Relaxed structures from a DFT study of the reaction GeH4 → GeH3* + H* (dissociative adsorption) on bare Ir(111)

They can include metastable forms and reference structures, such as a clean host or a free molecule. Learned potentials proposed many of the starting structures, and made any amorphous part.

A slab (GeH4Ir64), relaxed in r2SCAN+rVV10 with the first 32 atoms held:
69
Lattice="10.8437 0 0 -5.4218 9.3909 0 0 0 25" pbc="T T F"
Ir 0 1.565 6
Ir 2.711 1.565 6
Ir 5.422 1.565 6
Ir 8.133 1.565 6
Ir -1.356 3.913 6
Ir 1.356 3.913 6
Ir 4.066 3.913 6
Ir 6.777 3.913 6
Ir -2.711 6.261 6
Ir 0 6.261 6
Ir 2.711 6.261 6
Ir 5.422 6.261 6
Ir -4.066 8.608 6
Ir -1.356 8.608 6
Ir 1.356 8.608 6
Ir 4.066 8.608 6
Ir 1.356 0.783 8.214
Ir 4.066 0.783 8.214
Ir 6.777 0.783 8.214
Ir 9.488 0.783 8.214
Ir 0 3.13 8.214
Ir 2.711 3.13 8.214
Ir 5.422 3.13 8.214
Ir 8.133 3.13 8.214
Ir -1.356 5.478 8.214
Ir 1.356 5.478 8.214
Ir 4.066 5.478 8.214
Ir 6.777 5.478 8.214
Ir -2.711 7.826 8.214
Ir 0 7.826 8.214
Ir 2.711 7.826 8.214
Ir 5.422 7.826 8.214
Ir 0.003 0.013 10.396
Ir 2.706 0.012 10.401
Ir 5.413 0.005 10.392
Ir 8.13 0.002 10.39
Ir -1.348 2.35 10.393
Ir 4.052 2.348 10.402
Ir 6.766 2.348 10.394
Ir 1.364 2.353 10.417
Ir -2.709 4.696 10.393
Ir 0.006 4.689 10.401
Ir 2.701 4.689 10.4
Ir 5.407 4.691 10.4
Ir -1.355 7.046 10.4
Ir 1.352 7.04 10.389
Ir 4.06 7.041 10.393
Ir -4.069 7.052 10.395
Ir -0.018 1.556 12.57
Ir 2.717 1.554 12.65
Ir 5.433 1.563 12.567
Ir 8.13 1.565 12.566
Ir -1.373 3.912 12.566
Ir 1.348 3.926 12.636
Ir 4.078 3.922 12.568
Ir 6.778 3.915 12.569
Ir -2.715 6.259 12.569
Ir -0.009 6.272 12.569
Ir 2.718 6.275 12.565
Ir 5.424 6.261 12.569
Ir -4.075 8.596 12.568
Ir -1.35 8.6 12.568
Ir 1.357 8.61 12.565
Ir 4.064 8.608 12.568
H 2.741 1.497 14.235
Ge 1.223 4.122 15.093
H 0.486 5.401 15.518
H 0.471 2.925 15.686
H 2.633 4.168 15.692
